Relaxed structures from a DFT study of these cases:
- N on O's site with added H near the interface of amorphous SiO2 on amorphous InGaZnO4 (model 2)
- N on O's site near the interface of amorphous SiO2 on amorphous InGaZnO4 (model 2)

They can include metastable forms and reference structures, such as a clean host or a free molecule. Learned potentials proposed many of the starting structures, and made any amorphous part.

A periodic cell (Ga20In20NO149Si35Zn20, charge -1), relaxed in r2SCAN:
245
Lattice="11 0 0 0 11 0 0 0 26.7144" pbc="T T T"
In 8.384 5.755 0.082
In 10.995 9.027 0.084
Zn 9.017 1.15 0.247
O 6.978 1.428 0.173
O 3.53 9.048 0.167
O 7.239 3.933 0.543
Zn 10.719 3.506 0.632
O 6.7 6.89 0.74
O 6.818 9.475 0.905
Zn 5.908 0.157 1.042
O 9.747 10.543 1
Ga 2.543 10.515 1.131
Zn 2.66 7.563 1.26
O 9.737 7.818 1.319
O 3.954 6.234 1.683
O 4.224 0.043 1.818
O 9.523 2.402 1.788
Zn 2.342 2.539 1.753
O 1.437 9.171 1.826
O 1.01 4.066 2.028
O 9.069 5.325 2.085
O 1.619 0.839 2.178
In 8.495 9.233 2.286
Zn 10.7 6.55 2.363
Zn 10.557 0.731 2.463
In 7.886 3.431 2.599
In 5.713 6.659 2.591
O 1.485 6.83 2.94
O 3.541 3.33 2.955
In 2.834 5.241 3.192
O 6.586 1.997 3.365
O 7.462 7.642 3.448
Ga 4.552 10.261 3.494
O 8.926 10.839 3.539
O 6.74 5.067 3.631
Ga 1.61 8.584 3.654
O 3.518 8.754 3.705
O 6.36 10.197 3.745
In 0.056 3.621 3.819
Ga 8.482 5.984 3.832
Zn 4.803 2.395 4.034
Zn 1.903 0.839 4.303
O 0.146 1.646 4.252
O 9.132 4.074 4.396
O 4.423 6.261 4.402
O 10.063 6.736 4.413
O 3.849 0.629 4.512
Ga 7.347 0.676 4.451
O 0.898 10.02 4.62
O 1.534 4.654 5.074
Zn 6.883 8.682 5.112
Zn 10.062 0.093 5.164
Ga 5.71 5.145 5.32
Ga 3.708 7.722 5.449
O 1.779 7.784 5.539
O 4.54 3.655 5.59
O 8.628 1.369 5.654
O 5.024 9.024 5.944
Ga 2.745 3.636 6.146
In 0.221 6.348 6.137
O 6.623 6.741 6.089
O 8.326 9.581 6.056
O 6.177 0.971 6.225
O 2.333 1.821 6.277
In 9.035 3.274 6.428
O 7.023 4.228 6.379
In 4.309 0.073 6.53
Ga 1.077 9.498 6.467
O 10.978 10.994 6.933
O 3.97 6.68 7.01
O 9.526 5.332 7.081
Zn 7.864 0.422 7.301
Zn 6.145 2.703 7.27
Ga 7.719 5.811 7.284
O 2.684 9.892 7.255
Ga 0.872 1.507 7.428
O 10.89 3.057 7.432
O 10.855 8.34 7.425
Zn 5.559 7.756 7.486
Ga 9.03 8.854 7.559
O 2.784 4.142 7.901
O 8.03 2.304 8.123
O 1.046 6.11 8.172
O 8.154 7.424 8.301
Ga 2.949 5.998 8.355
O 4.406 0.638 8.582
Zn 0.072 4.491 8.755
O 8.363 10.148 8.752
Zn 3.331 2.527 8.862
O 5.373 3.08 8.988
O 7.184 5.242 9.014
O 5.394 8.778 9.024
O 1.661 1.448 9.095
Ga 0.648 7.855 9.223
In 3.508 9.737 9.186
O 2.551 7.768 9.517
Ga 8.586 2.718 9.809
O 4.17 5.81 9.769
Ga 8.689 6.193 9.778
Ga 5.638 4.678 9.875
O 0.512 9.621 10.029
Zn 9.817 10.591 10.004
O 9.959 1.529 10.12
O 9.468 4.406 10.152
O 10.277 7.126 10.166
In 7.003 8.945 10.295
In 5.239 1.352 10.448
Ga 0.678 2.007 10.524
O 3.652 2.662 10.842
O 1.01 3.847 10.769
O 7.34 2.119 11.065
Ga 3.722 7.09 11.134
O 7.847 7.139 11.117
O 3.484 10.653 11.055
O 6.063 10.616 11.3
O 8.716 9.767 11.475
Ga 2.696 3.936 11.648
O 5.882 4.781 11.683
In 1.566 10.181 11.751
Zn 10.558 4.72 11.915
O 5.319 7.889 11.858
O 0.839 1.168 12.139
O 2.979 5.696 12.208
In 9.644 7.994 12.24
O 2.747 8.309 12.239
In 7.586 0.359 12.464
Zn 6.865 3.393 12.575
O 10.846 6.384 12.726
In 6.712 6.431 12.773
In 4.414 9.671 12.763
Zn 1.491 7.129 13.17
O 0.381 9.084 13.288
O 6.09 1.861 13.377
O 2.485 3.438 13.412
O 7.972 4.7 13.434
O 10.358 3.767 13.723
O 8.231 7.564 13.74
O 2.482 10.54 13.772
O 8.921 0.567 13.907
In 0.783 2.203 13.937
O 5.662 10.518 14.183
In 3.417 5.058 14.253
O 5.245 6.09 14.358
Si 1.189 9.9 14.483
Si 9.087 4.432 14.611
Si 5.619 1.053 14.712
O 0.159 0.064 14.994
O 2.195 6.55 15.057
O 4.143 1.51 15.22
Si 9.514 10.762 15.164
O 9.236 9.192 15.281
Si 8.448 7.676 15.438
O 8.61 3.162 15.547
N 9.208 5.857 15.58
O 6.775 7.836 15.646
O 4.16 8.176 15.599
O 1.617 2.463 15.744
Si 5.393 7.102 15.656
O 1.585 8.984 15.748
O 6.646 1.39 15.927
Si 2.628 7.791 16.029
Si 3.147 2.383 16.123
O 3.868 3.94 16.15
Si 8.101 1.907 16.437
O 9.1 0.632 16.47
O 5.127 6.128 16.929
O 8.705 7.623 17.137
Si 9.199 6.096 17.284
Si 4.68 4.667 17.416
O 2.622 7.521 17.611
O 3.165 1.913 17.66
O 5.93 3.79 17.866
O 8.061 2.413 17.979
O 8.188 5.098 18.094
O 10.534 6.099 18.24
O 0.754 0.777 18.424
Si 7.413 3.772 18.545
O 3.667 4.786 18.648
Si 2.033 1.757 18.792
Si 2.617 7.896 19.181
O 1.425 3.172 19.284
O 9.885 9.769 19.292
O 3.026 9.434 19.466
Si 10.871 0.042 19.583
Si 10.89 6.528 19.756
O 1.17 7.513 19.76
O 2.914 1.063 19.969
O 3.681 7.012 20
Si 3.845 5.421 20.134
O 7.337 3.701 20.162
O 9.953 1.131 20.383
O 9.75 7.422 20.512
Si 2.583 10.585 20.524
O 0.197 5.149 20.583
Si 9.319 8.978 20.631
O 0.987 10.492 20.639
Si 1.313 3.976 20.687
O 5.313 5.226 20.705
O 2.726 4.699 21.044
O 7.726 9.038 21
Si 6.503 4.381 21.368
Si 9.419 0.584 21.821
O 1.042 2.845 21.815
O 7.796 0.532 21.934
O 9.845 9.975 21.869
O 3.22 10.466 21.977
O 7.384 5.394 22.239
O 5.82 3.233 22.276
Si 7.268 10.003 22.251
O 5.676 9.872 22.351
O 10.063 1.519 22.968
Si 4.409 10.591 23.037
Si 0.493 2.256 23.205
O 4.861 1.086 23.427
O 9.646 4.963 23.415
O 8.803 7.369 23.372
Si 8.271 5.834 23.513
Si 5.285 2.618 23.644
O 7.864 9.711 23.741
O 1.401 1.2 24.057
O 3.934 3.352 24.218
O 0.507 3.473 24.255
O 0.954 6.001 24.303
Si 8.882 8.625 24.394
O 3.874 9.886 24.378
Si 10.797 4.883 24.517
O 6.447 2.804 24.772
O 3.234 7.327 24.843
O 7.554 5.587 24.912
O 10.324 9.116 24.851
Si 2.061 6.366 25.426
Si 4.006 8.65 25.397
O 5.593 8.331 25.462
Si 1.207 1.256 25.681
Si 3.455 3.512 25.752
O 8.17 8.135 25.8
O 2.746 4.947 25.954
O 10.237 4.901 26.061
O 10.785 1.824 26.207
O 2.377 2.349 26.286
O 1.534 10.796 26.287
Si 6.362 2.887 26.393
O 1.301 7.146 26.618
Si 6.748 8.241 26.557
O 4.758 3.164 26.695

A periodic cell (Ga20In20NO149Si35Zn20, charge +1), relaxed in r2SCAN:
245
Lattice="11 0 0 0 11 0 0 0 26.7144" pbc="T T T"
O 4.746 3.189 0.013
In 8.406 5.808 0.105
In 10.99 9.031 0.062
Zn 9.019 1.168 0.248
O 6.986 1.474 0.189
O 3.525 9.05 0.164
Zn 10.731 3.522 0.617
O 7.233 3.981 0.571
O 6.693 6.916 0.74
O 6.803 9.498 0.902
Zn 5.895 0.181 0.99
O 9.742 10.546 0.985
Ga 2.539 10.516 1.111
Zn 2.665 7.566 1.258
O 9.722 7.805 1.288
Zn 2.349 2.538 1.748
O 3.954 6.232 1.695
O 4.223 0.054 1.793
O 9.552 2.42 1.806
O 1.436 9.174 1.823
O 1.028 4.077 2.017
O 9.088 5.335 2.106
O 1.617 0.837 2.169
In 8.489 9.236 2.26
Zn 10.567 0.722 2.447
Zn 10.708 6.569 2.353
In 7.901 3.448 2.594
In 5.719 6.655 2.589
O 3.497 3.305 3.024
O 1.482 6.834 2.956
In 2.827 5.239 3.182
O 6.61 2.008 3.362
O 7.467 7.644 3.444
Ga 4.567 10.256 3.453
O 8.945 10.827 3.529
O 6.758 5.074 3.646
Ga 1.632 8.592 3.642
O 3.541 8.746 3.701
O 6.371 10.193 3.745
In 0.055 3.602 3.783
Ga 8.496 6.001 3.838
Zn 4.829 2.384 4.021
Zn 1.927 0.835 4.262
O 0.165 1.639 4.262
Ga 7.374 0.67 4.413
O 9.156 4.092 4.417
O 4.435 6.244 4.423
O 10.061 6.764 4.443
O 3.87 0.615 4.488
O 0.922 10.016 4.623
Zn 10.089 0.091 5.145
O 1.537 4.645 5.079
Zn 6.889 8.684 5.093
Ga 5.739 5.143 5.323
Ga 3.725 7.707 5.449
O 1.807 7.78 5.548
O 8.639 1.357 5.637
O 4.595 3.63 5.611
O 5.035 9.008 5.953
Ga 2.776 3.605 6.093
In 0.267 6.332 6.103
O 6.657 6.749 6.118
O 8.334 9.567 6.05
O 6.183 0.962 6.224
O 2.365 1.794 6.25
In 9.04 3.263 6.405
O 7.052 4.244 6.409
In 4.317 0.059 6.497
Ga 1.102 9.488 6.457
O 10.985 10.972 6.94
O 3.992 6.675 7.046
Zn 6.14 2.696 7.233
O 9.559 5.342 7.164
Zn 7.87 0.413 7.259
Ga 7.733 5.814 7.314
O 2.701 9.881 7.262
Ga 0.891 1.5 7.376
O 10.895 3.042 7.405
O 10.892 8.322 7.44
Zn 5.572 7.765 7.479
Ga 9.078 8.841 7.519
O 2.818 4.081 7.864
O 8.034 2.3 8.108
O 1.107 6.112 8.181
Ga 2.991 5.896 8.339
O 8.194 7.452 8.367
O 4.437 0.611 8.576
Zn 0.007 4.532 8.652
O 8.426 10.158 8.718
Zn 3.37 2.479 8.829
O 1.686 1.433 9.045
O 5.435 3.035 9.005
O 5.428 8.753 9.047
O 7.171 5.28 9.061
Ga 0.701 7.822 9.208
In 3.54 9.727 9.168
O 2.608 7.771 9.601
Ga 8.608 2.72 9.775
Ga 8.731 6.169 9.788
Ga 5.641 4.633 9.884
O 4.089 5.664 9.854
Zn 9.948 10.607 9.884
O 0.581 9.574 10.039
O 9.981 1.537 10.064
In 7.15 8.956 10.145
O 9.493 4.396 10.16
O 10.351 7.07 10.194
In 5.266 1.302 10.434
Ga 0.702 2.054 10.434
O 3.685 2.632 10.824
O 1.076 3.863 10.786
O 7.411 2.119 11.1
Ga 3.651 7.105 11.126
O 7.907 7.136 11.148
O 3.546 10.655 11.063
O 6.177 10.568 11.284
O 8.845 9.763 11.396
Ga 2.795 3.993 11.582
O 5.908 4.701 11.727
O 5.297 7.782 11.809
In 1.61 10.184 11.768
Zn 10.652 4.69 11.917
O 0.799 1.13 11.996
In 9.724 7.976 12.143
In 7.776 0.378 12.342
O 2.94 5.756 12.253
O 2.766 8.39 12.368
In 4.581 9.62 12.612
Zn 6.839 3.313 12.651
In 6.676 6.387 12.688
O 10.81 6.338 12.828
Zn 1.475 7.141 13.229
O 0.323 9.066 13.324
O 6.204 1.691 13.409
O 2.689 3.443 13.355
O 10.399 3.403 13.604
O 7.993 4.56 13.65
O 8.173 7.568 13.72
In 1.175 2.002 13.807
O 2.147 10.883 13.848
O 8.508 10.909 14.129
In 3.48 5.103 14.253
O 5.402 10.407 14.282
O 5.339 6.201 14.415
Si 1.037 9.943 14.53
Si 9.183 3.93 14.55
Si 5.55 0.948 14.712
O 4.118 1.598 15.148
O 2.24 6.562 15.089
O 10.933 10.946 15.168
Si 8.251 7.803 15.285
Si 9.374 10.537 15.391
O 8.63 2.762 15.546
O 1.639 2.586 15.679
N 9.854 5.202 15.679
Si 5.384 7.167 15.746
O 4.167 8.221 15.698
O 9.286 8.928 15.739
O 1.606 9.01 15.709
O 6.777 7.962 15.913
O 6.497 1.23 16.011
Si 3.16 2.451 16.109
O 8.676 6.334 16.073
Si 2.624 7.823 16.057
O 3.925 3.993 16.16
Si 7.955 1.65 16.542
O 8.893 0.349 16.688
O 5.165 6.173 16.997
Si 9.498 5.545 17.326
Si 4.716 4.696 17.445
O 3.138 1.948 17.629
O 2.554 7.558 17.638
O 6.02 3.873 17.85
O 7.913 2.198 18.063
O 8.48 4.735 18.209
O 10.491 6.377 18.231
O 0.721 0.817 18.412
Si 7.398 3.591 18.645
O 3.703 4.767 18.67
Si 2.009 1.79 18.772
Si 2.632 7.944 19.209
O 1.401 3.215 19.253
O 9.873 9.788 19.307
O 3.045 9.475 19.489
Si 10.854 0.078 19.588
Si 10.896 6.629 19.828
O 1.193 7.564 19.829
O 2.898 1.11 19.942
O 3.712 7.032 19.968
Si 3.843 5.443 20.148
O 7.283 3.631 20.235
O 9.931 1.167 20.378
O 0.145 5.17 20.488
Si 2.582 10.64 20.531
O 9.742 7.482 20.568
O 0.984 10.528 20.622
Si 1.284 4.007 20.666
O 5.303 5.226 20.731
Si 9.308 9.045 20.681
O 2.673 4.768 21.025
O 7.715 9.095 21.014
Si 6.461 4.367 21.434
Si 9.397 0.646 21.832
O 1.009 2.893 21.799
O 7.775 0.582 21.936
O 9.848 10.042 21.889
O 3.208 10.558 21.984
O 5.754 3.225 22.31
O 7.373 5.375 22.265
Si 7.24 10.057 22.27
O 5.65 9.914 22.351
O 10.043 1.587 22.964
Si 4.387 10.617 23.064
Si 0.483 2.3 23.208
O 9.653 5.019 23.408
O 8.745 7.408 23.353
O 4.859 1.086 23.521
Si 8.262 5.86 23.531
Si 5.258 2.628 23.702
O 7.854 9.762 23.747
O 1.387 1.232 24.047
O 3.905 3.369 24.249
O 0.509 3.513 24.254
O 0.955 6.033 24.303
Si 8.86 8.654 24.39
O 3.826 9.867 24.363
Si 10.795 4.921 24.522
O 6.435 2.86 24.8
O 10.315 9.12 24.829
O 7.569 5.611 24.936
O 3.246 7.309 24.855
Si 2.055 6.375 25.439
O 5.589 8.36 25.448
Si 3.997 8.647 25.393
Si 1.197 1.266 25.675
Si 3.437 3.527 25.784
O 8.158 8.169 25.799
O 2.713 4.953 25.988
O 10.238 4.928 26.065
O 10.775 1.841 26.198
O 2.369 2.349 26.302
O 1.52 10.802 26.272
Si 6.358 2.934 26.422
O 1.296 7.165 26.625
Si 6.734 8.264 26.552

A periodic cell (Ga20In20NO149Si35Zn20, charge +1, net moment 2 μB), relaxed in r2SCAN:
245
Lattice="11 0 0 0 11 0 0 0 26.7144" pbc="T T T"
In 8.365 5.752 0.062
In 10.994 9.047 0.101
Zn 9.009 1.184 0.235
O 6.972 1.445 0.161
O 3.525 9.068 0.17
O 7.235 3.938 0.54
Zn 10.723 3.534 0.611
O 6.699 6.892 0.747
Zn 5.877 0.148 0.942
O 6.794 9.471 0.919
O 9.714 10.577 1.043
Ga 2.549 10.531 1.124
Zn 2.661 7.574 1.245
O 9.745 7.862 1.354
Zn 2.356 2.565 1.704
O 3.948 6.242 1.688
O 4.234 0.062 1.807
O 9.541 2.423 1.795
O 1.438 9.197 1.832
O 1.017 4.085 2.013
O 9.068 5.341 2.08
O 1.633 0.865 2.189
Zn 10.702 6.554 2.349
In 8.462 9.233 2.299
Zn 10.579 0.759 2.449
In 7.89 3.441 2.584
In 5.713 6.651 2.588
O 1.482 6.844 2.939
O 3.503 3.319 2.991
In 2.824 5.249 3.18
O 6.609 2.017 3.4
O 7.458 7.64 3.464
Ga 4.577 10.258 3.463
O 6.75 5.068 3.637
Ga 1.609 8.594 3.645
O 8.967 10.854 3.561
O 3.52 8.771 3.72
In 0.06 3.614 3.789
Ga 8.488 5.987 3.826
O 6.388 10.186 3.754
Zn 4.81 2.4 4.011
Zn 1.928 0.862 4.288
O 0.146 1.639 4.258
O 9.142 4.056 4.396
O 4.432 6.254 4.411
O 10.063 6.729 4.424
O 3.879 0.618 4.504
Ga 7.326 0.677 4.468
O 0.869 10.019 4.629
O 1.534 4.652 5.07
Zn 6.89 8.661 5.129
Zn 10.091 0.055 5.156
Ga 5.729 5.14 5.32
Ga 3.713 7.716 5.445
O 1.782 7.788 5.538
O 4.574 3.636 5.606
O 8.664 1.3 5.675
O 5.039 9.008 5.959
Ga 2.761 3.628 6.114
In 0.237 6.327 6.12
O 6.639 6.726 6.123
O 8.344 9.555 6.072
O 6.214 0.953 6.217
O 2.336 1.812 6.232
In 9.044 3.26 6.408
O 7.05 4.218 6.384
In 4.329 0.047 6.508
Ga 1.088 9.465 6.47
O 10.975 10.979 6.912
O 3.961 6.675 7.018
O 9.547 5.308 7.107
Zn 6.135 2.702 7.24
Zn 7.865 0.384 7.328
Ga 7.736 5.79 7.312
O 2.686 9.893 7.251
Ga 0.889 1.495 7.392
O 10.882 3.022 7.417
O 10.867 8.322 7.446
Zn 5.557 7.727 7.493
Ga 9.045 8.828 7.577
O 2.79 4.11 7.879
O 8.02 2.276 8.109
O 1.058 6.093 8.171
O 8.203 7.391 8.35
Ga 2.957 5.954 8.35
O 4.433 0.613 8.56
Zn 0.04 4.485 8.697
Zn 3.345 2.504 8.843
O 8.362 10.115 8.777
O 5.386 3.061 8.973
O 7.177 5.235 9.048
O 5.412 8.741 9.036
O 1.68 1.424 9.054
Ga 0.65 7.808 9.228
In 3.531 9.708 9.163
O 2.563 7.747 9.535
Ga 8.594 2.687 9.8
O 4.147 5.748 9.794
Ga 8.707 6.157 9.805
Ga 5.637 4.645 9.895
O 0.482 9.565 10.023
Zn 9.809 10.561 10.039
O 9.964 1.497 10.113
O 9.482 4.37 10.125
O 10.331 7.036 10.242
In 7.009 8.921 10.313
In 5.264 1.323 10.419
Ga 0.694 1.983 10.483
O 3.684 2.636 10.815
O 1.049 3.815 10.76
O 3.489 10.595 11.041
O 7.337 2.125 11.067
Ga 3.689 7.078 11.121
O 7.874 7.101 11.168
O 6.08 10.608 11.306
O 8.712 9.719 11.523
Ga 2.738 3.923 11.625
O 5.875 4.731 11.724
In 1.563 10.105 11.721
O 5.302 7.862 11.844
Zn 10.588 4.679 11.863
O 0.91 1.094 12.059
O 2.971 5.686 12.223
In 9.653 7.926 12.248
O 2.706 8.266 12.265
In 7.604 0.374 12.454
Zn 6.896 3.371 12.622
In 6.674 6.394 12.757
In 4.39 9.643 12.754
O 10.774 6.277 12.867
Zn 1.462 7.045 13.174
O 0.307 9.045 13.283
O 2.593 3.406 13.389
O 8.077 4.714 13.439
O 6.158 1.835 13.46
O 10.329 3.429 13.489
O 8.993 0.749 13.821
O 8.161 7.553 13.818
O 2.439 10.492 13.771
In 0.951 2.093 13.853
O 5.629 10.474 14.176
In 3.452 5.061 14.258
O 5.274 6.203 14.394
Si 9.184 4.084 14.473
Si 1.14 9.85 14.464
Si 5.612 0.994 14.748
O 0.165 0.063 14.967
O 2.175 6.505 15.072
Si 9.523 10.994 15.116
O 4.152 1.509 15.237
Si 8.179 8.102 15.339
O 8.934 9.514 15.279
O 8.337 3.038 15.389
O 4.042 8.227 15.61
O 1.635 2.459 15.696
Si 5.304 7.212 15.702
O 1.45 8.918 15.737
N 9.9 4.951 15.777
O 6.624 8.098 15.814
O 6.614 1.186 16.023
Si 2.53 7.768 16.05
Si 3.152 2.394 16.131
O 3.871 3.965 16.144
O 9.196 0.793 16.472
Si 8.008 1.88 16.471
O 8.961 7.271 16.47
O 5.082 6.197 16.943
Si 9.398 5.873 17.137
Si 4.64 4.723 17.422
O 2.538 7.526 17.631
O 3.139 1.95 17.669
O 5.909 3.868 17.858
O 8.189 5.123 17.911
O 8.014 2.469 17.971
O 10.513 6.209 18.253
O 0.729 0.795 18.433
Si 7.393 3.85 18.514
O 3.626 4.822 18.646
Si 2.005 1.779 18.803
Si 2.579 7.928 19.202
O 1.394 3.197 19.281
O 9.858 9.782 19.309
O 2.991 9.465 19.463
Si 10.846 0.063 19.597
Si 10.863 6.57 19.796
O 1.144 7.546 19.812
O 2.888 1.089 19.978
O 3.662 7.045 19.994
O 7.373 3.86 20.124
Si 3.808 5.454 20.139
O 9.919 1.149 20.39
O 9.714 7.448 20.542
Si 2.558 10.611 20.536
O 0.147 5.162 20.566
Si 1.278 4 20.684
O 5.278 5.248 20.698
Si 9.299 9.008 20.67
O 0.961 10.516 20.652
O 2.681 4.741 21.041
O 7.705 9.066 21.022
Si 6.504 4.459 21.36
Si 9.392 0.616 21.837
O 1.013 2.871 21.813
O 9.828 10.007 21.896
O 7.771 0.559 21.953
O 3.193 10.481 21.989
O 7.364 5.491 22.226
O 5.869 3.276 22.258
Si 7.24 10.031 22.27
O 5.65 9.892 22.358
O 10.039 1.554 22.979
Si 4.391 10.629 23.036
Si 0.473 2.283 23.206
O 4.85 1.133 23.384
O 9.62 4.987 23.409
O 8.832 7.41 23.399
Si 8.262 5.884 23.51
Si 5.296 2.656 23.614
O 7.831 9.735 23.763
O 1.385 1.225 24.052
O 3.946 3.395 24.193
O 0.493 3.501 24.258
O 0.929 6.036 24.297
Si 8.868 8.669 24.416
O 3.884 9.947 24.404
Si 10.778 4.911 24.506
O 6.448 2.824 24.758
O 3.206 7.375 24.829
O 7.528 5.625 24.899
O 10.294 9.204 24.889
Si 2.045 6.399 25.41
Si 3.997 8.682 25.39
O 5.579 8.337 25.468
Si 1.2 1.279 25.673
Si 3.454 3.547 25.722
O 8.167 8.152 25.82
O 2.74 4.98 25.932
O 10.222 4.927 26.055
O 10.778 1.841 26.214
O 2.373 2.38 26.272
O 1.521 10.825 26.299
Si 6.352 2.904 26.375
O 1.29 7.168 26.619
Si 6.735 8.241 26.559
O 4.75 3.19 26.68

A periodic cell (Ga20In20NO149Si35Zn20, charge +2, net moment 1 μB), relaxed in r2SCAN:
245
Lattice="11 0 0 0 11 0 0 0 26.7144" pbc="T T T"
In 0.004 8.983 0.041
In 8.448 5.815 0.144
O 3.511 8.977 0.146
Zn 9.052 1.112 0.239
O 7.021 1.449 0.163
Zn 10.759 3.478 0.593
O 7.259 3.95 0.565
O 6.707 6.899 0.771
O 6.77 9.461 0.922
Zn 5.91 0.175 0.956
O 9.753 10.48 0.99
Ga 2.564 10.443 1.096
Zn 2.673 7.48 1.226
O 9.727 7.719 1.248
Zn 2.397 2.474 1.719
O 3.966 6.172 1.736
O 9.605 2.366 1.832
O 1.462 9.101 1.827
O 4.256 10.967 1.785
O 1.073 4.01 1.997
O 9.12 5.274 2.12
O 1.654 0.773 2.156
In 8.482 9.149 2.232
Zn 10.598 0.626 2.434
Zn 10.726 6.531 2.363
In 7.913 3.385 2.563
In 5.734 6.603 2.618
O 1.497 6.765 2.987
O 3.499 3.214 3.068
In 2.836 5.158 3.192
O 6.642 1.914 3.326
Ga 4.607 10.162 3.436
O 7.492 7.57 3.47
O 8.973 10.701 3.533
Ga 1.689 8.522 3.638
In 0.045 3.467 3.709
O 6.776 5.004 3.662
O 3.588 8.652 3.746
Ga 8.523 5.922 3.842
O 6.397 10.087 3.799
Zn 4.87 2.29 4.01
Zn 1.964 0.732 4.233
O 0.192 1.524 4.263
Ga 7.409 0.579 4.379
O 9.171 3.998 4.386
O 10.075 6.717 4.443
O 3.908 0.523 4.469
O 4.455 6.152 4.494
O 0.992 9.906 4.662
O 1.549 4.538 5.061
Zn 6.944 8.6 5.147
Zn 10.123 10.96 5.131
Ga 5.792 5.067 5.348
Ga 3.764 7.61 5.516
O 8.662 1.234 5.615
O 4.652 3.529 5.634
O 1.843 7.672 5.623
Ga 2.807 3.479 6.031
In 0.316 6.215 6.047
O 5.065 8.905 6.023
O 6.196 0.901 6.21
O 2.405 1.671 6.239
O 6.712 6.701 6.175
O 8.368 9.483 6.16
In 9.045 3.136 6.35
O 7.112 4.199 6.439
Ga 1.17 9.367 6.511
In 4.352 10.976 6.478
O 10.987 10.825 6.926
O 9.652 5.192 7.039
Zn 7.855 0.299 7.241
Zn 6.133 2.644 7.203
O 4.004 6.596 7.176
Ga 0.908 1.347 7.331
Ga 7.857 5.769 7.306
O 2.754 9.834 7.31
O 10.896 2.865 7.352
Zn 5.617 7.666 7.544
O 0.008 8.289 7.644
Ga 9.204 8.836 7.622
O 2.78 3.94 7.813
O 8.014 2.181 8.083
O 1.112 6.03 8.303
Ga 2.963 5.705 8.353
O 8.551 7.282 8.363
Zn 0.017 4.402 8.482
O 4.534 0.595 8.581
Zn 3.356 2.329 8.758
O 8.401 10.079 8.817
O 1.706 1.201 9
O 5.459 3.119 8.97
O 7.077 5.451 9.054
O 5.46 8.681 9.098
In 3.624 9.729 9.201
Ga 0.668 7.662 9.386
Ga 8.627 2.643 9.72
O 2.533 7.885 9.795
Ga 5.625 4.702 9.874
Ga 8.697 6.149 9.864
O 10.048 1.534 10.018
O 9.447 4.359 9.958
O 3.88 5.492 10.015
Zn 9.791 10.65 10.095
In 7.055 9.098 10.288
In 5.375 1.456 10.38
Ga 0.801 1.99 10.356
O 1.232 3.808 10.535
O 0.127 9.245 10.46
O 10.523 6.682 10.634
O 3.641 2.536 10.734
O 7.429 2.173 11.087
O 7.944 7.277 11.138
O 3.428 10.556 11.095
Ga 3.507 7.213 11.298
O 6.034 10.703 11.35
Ga 2.954 4.109 11.364
Zn 10.858 4.838 11.4
O 8.648 9.908 11.601
O 5.905 4.832 11.71
In 1.537 10.087 11.774
O 0.831 1.091 11.945
O 5.198 7.906 11.898
In 9.68 8.141 12.217
O 2.665 5.834 12.289
Zn 7.086 3.533 12.541
In 7.551 0.469 12.563
O 2.697 8.403 12.607
In 6.664 6.551 12.69
In 4.453 9.781 12.786
O 2.977 3.447 13.155
O 10.715 3.814 13.168
O 8.259 4.951 13.242
O 6.186 2.104 13.431
O 0.27 9.074 13.435
O 10.517 6.376 13.489
Zn 1.37 7.157 13.457
In 1.372 2.123 13.58
O 8.081 7.848 13.739
Si 9.776 4.954 13.834
O 2.252 10.828 13.827
O 8.872 0.79 14.026
In 3.492 5.113 14.204
O 5.724 10.738 14.188
O 5.359 6.187 14.418
Si 1.092 9.979 14.572
Si 5.671 1.286 14.73
O 0.076 0.054 15.204
O 2.235 6.517 15.173
Si 9.461 0.047 15.3
O 4.185 1.651 15.253
Si 8.206 8.14 15.321
O 1.669 2.7 15.463
O 8.799 3.381 15.583
O 4.155 8.237 15.604
O 8.891 9.56 15.572
N 9.448 4.551 15.664
Si 5.373 7.173 15.744
O 1.61 8.998 15.737
O 6.719 8.006 15.939
O 6.703 1.708 15.952
Si 3.114 2.515 16.096
O 9.102 7.03 16.114
Si 2.645 7.823 16.084
O 3.831 4.055 16.19
O 9.147 0.937 16.62
Si 8.105 2.132 16.605
O 5.095 6.198 16.997
Si 9.237 5.775 17.093
Si 4.556 4.769 17.503
O 2.957 1.959 17.575
O 2.661 7.58 17.658
O 7.906 5.298 17.84
O 5.771 3.857 18.008
O 8.062 2.716 18.084
O 10.395 6.011 18.164
O 0.635 0.765 18.414
Si 7.257 4.008 18.617
O 3.518 4.904 18.698
Si 1.899 1.761 18.772
Si 2.517 7.928 19.235
O 1.298 3.18 19.256
O 9.816 9.737 19.274
O 2.923 9.455 19.526
Si 10.778 0.031 19.596
O 1.011 7.509 19.62
Si 10.768 6.496 19.71
O 2.836 1.087 19.905
O 7.348 4.062 20.203
Si 3.685 5.45 20.234
O 3.49 7.04 20.15
O 9.831 1.105 20.372
O 9.603 7.381 20.411
O 0.069 5.128 20.525
Si 9.222 8.952 20.618
Si 2.506 10.644 20.556
Si 1.177 3.941 20.685
O 0.908 10.543 20.664
O 5.155 5.245 20.793
O 7.634 9.01 20.974
O 2.573 4.666 21.086
Si 6.413 4.514 21.466
Si 9.324 0.548 21.822
O 0.891 2.793 21.779
O 9.766 9.935 21.843
O 7.703 0.501 21.901
O 3.159 10.595 22.001
Si 7.172 9.976 22.233
O 5.857 3.229 22.264
O 5.582 9.835 22.313
O 7.222 5.538 22.371
O 9.984 1.448 22.981
Si 4.372 10.607 23.046
Si 0.406 2.205 23.201
O 9.561 4.972 23.424
O 8.81 7.404 23.399
O 4.922 1.068 23.454
Si 5.324 2.611 23.645
Si 8.225 5.896 23.589
O 7.787 9.713 23.718
O 1.362 1.179 24.035
O 3.96 3.335 24.199
O 0.418 3.439 24.225
O 0.919 5.96 24.278
Si 8.844 8.679 24.399
O 3.843 9.874 24.374
Si 10.741 4.861 24.501
O 6.482 2.844 24.768
O 3.202 7.297 24.795
O 10.284 9.197 24.838
O 7.557 5.662 25.008
Si 2.04 6.325 25.386
O 5.568 8.289 25.448
Si 3.982 8.61 25.362
Si 1.218 1.216 25.664
Si 3.471 3.489 25.73
O 8.146 8.209 25.816
O 2.74 4.916 25.926
O 10.231 4.876 26.062
O 10.805 1.786 26.217
O 2.401 2.308 26.261
O 1.541 10.753 26.268
Si 6.393 2.914 26.39
O 1.296 7.102 26.598
Si 6.713 8.233 26.556
O 4.775 3.156 26.689
